Relaxed crystal structures

Ba2ZnSi3 (P6/mmm), relaxed in r2SCAN+rVV10:
{"group": "P6/mmm", "cell": {"a": 8.324, "c": 5.103}, "sites": [["Ba", "1a", 0, 0, 0], ["Ba", "3f", 0.5, 0, 0], ["Zn", "2d", "1/3", "2/3", 0.5], ["Si", "6m", 0.1651, 0.3302, 0.5]]}

CsPt2Zn2 (I4/mmm), relaxed in r2SCAN+rVV10:
{"group": "I4/mmm", "cell": {"a": 4.385, "c": 10.949}, "sites": [["Cs", "2a", 0, 0, 0], ["Zn", "4d", 0, 0.5, 0.25], ["Pt", "4e", 0, 0, 0.3745]]}

CsRh4Zn2As2 (P4/mmm), relaxed in r2SCAN+rVV10:
{"group": "P4/mmm", "cell": {"a": 4.044, "c": 10.417}, "sites": [["Cs", "1a", 0, 0, 0], ["As", "2h", 0.5, 0.5, 0.2167], ["Rh", "4i", 0, 0.5, 0.3413], ["Zn", "1b", 0, 0, 0.5], ["Zn", "1d", 0.5, 0.5, 0.5]]}

CsRh4ZnAs3 (P4/mmm), relaxed in r2SCAN+rVV10:
{"group": "P4/mmm", "cell": {"a": 4.024, "c": 10.625}, "sites": [["Cs", "1a", 0, 0, 0], ["As", "2h", 0.5, 0.5, 0.2125], ["Rh", "4i", 0, 0.5, 0.3465], ["As", "1b", 0, 0, 0.5], ["Zn", "1d", 0.5, 0.5, 0.5]]}

CsPd4Zn2As2 (P4/mmm), relaxed in r2SCAN+rVV10:
{"group": "P4/mmm", "cell": {"a": 4.034, "c": 10.873}, "sites": [["Cs", "1a", 0, 0, 0], ["As", "2h", 0.5, 0.5, 0.2083], ["Pd", "4i", 0, 0.5, 0.3431], ["Zn", "1b", 0, 0, 0.5], ["Zn", "1d", 0.5, 0.5, 0.5]]}

CsRh4Pd4Zn2As4 (P4/mmm), relaxed in r2SCAN+rVV10:
{"group": "P4/mmm", "cell": {"a": 3.992, "c": 16.862}, "sites": [["Cs", "1a", 0, 0, 0], ["As", "2h", 0.5, 0.5, 0.1359], ["Rh", "4i", 0, 0.5, 0.218], ["As", "2g", 0, 0, 0.3], ["Pd", "4i", 0, 0.5, 0.3975], ["Zn", "1b", 0, 0, 0.5], ["Zn", "1d", 0.5, 0.5, 0.5]]}

CsRh4Pd4Zn2As4 (P4/mmm), relaxed in optB86b-vdW:
{"group": "P4/mmm", "cell": {"a": 4.009, "c": 16.883}, "sites": [["Cs", "1a", 0, 0, 0], ["As", "2h", 0.5, 0.5, 0.1336], ["Rh", "4i", 0, 0.5, 0.2161], ["As", "2g", 0, 0, 0.2991], ["Pd", "4i", 0, 0.5, 0.3963], ["Zn", "1b", 0, 0, 0.5], ["Zn", "1d", 0.5, 0.5, 0.5]]}

CsNi4Rh4Zn2As4 (P4/mmm), relaxed in r2SCAN+rVV10:
{"group": "P4/mmm", "cell": {"a": 3.938, "c": 16.017}, "sites": [["Cs", "1a", 0, 0, 0], ["As", "2h", 0.5, 0.5, 0.1443], ["Rh", "4i", 0, 0.5, 0.2323], ["As", "2g", 0, 0, 0.3223], ["Ni", "4i", 0, 0.5, 0.4066], ["Zn", "1b", 0, 0, 0.5], ["Zn", "1d", 0.5, 0.5, 0.5]]}

CsRh4Pd6Zn4As4 (P4/mmm), relaxed in r2SCAN+rVV10:
{"group": "P4/mmm", "cell": {"a": 3.996, "c": 20.302}, "sites": [["Cs", "1a", 0, 0, 0], ["As", "2h", 0.5, 0.5, 0.1134], ["Rh", "4i", 0, 0.5, 0.1815], ["As", "2g", 0, 0, 0.2497], ["Pd", "4i", 0, 0.5, 0.3308], ["Zn", "2g", 0, 0, 0.4167], ["Zn", "2h", 0.5, 0.5, 0.4145], ["Pd", "2e", 0, 0.5, 0.5]]}

CsRh4Pd6Zn4As4 (I4/mmm), relaxed in r2SCAN+rVV10:
{"group": "I4/mmm", "cell": {"a": 4.003, "c": 40.433}, "sites": [["Cs", "2a", 0, 0, 0], ["As", "4e", 0, 0, 0.4432], ["Rh", "8g", 0, 0.5, 0.0908], ["As", "4e", 0, 0, 0.125], ["Pd", "8g", 0, 0.5, 0.1656], ["Zn", "4e", 0, 0, 0.2083], ["Zn", "4e", 0, 0, 0.2925], ["Pd", "4d", 0, 0.5, 0.25]]}

CsRh4Pd6Zn4As4 (Cmmm), relaxed in r2SCAN+rVV10:
{"group": "Cmmm", "cell": {"a": 3.966, "b": 43.094, "c": 3.73}, "sites": [["Cs", "2a", 0, 0, 0], ["As", "4j", 0, 0.4453, 0.5], ["Rh", "4j", 0, 0.0883, 0.5], ["Rh", "4i", 0, 0.4112, 0], ["As", "4i", 0, 0.1247, 0], ["Pd", "4j", 0, 0.3609, 0.5], ["Pd", "4j", 0, 0.184, 0.5], ["Zn", "4i", 0, 0.3168, 0], ["Zn", "4i", 0, 0.228, 0], ["Pd", "4j", 0, 0.2726, 0.5]]}
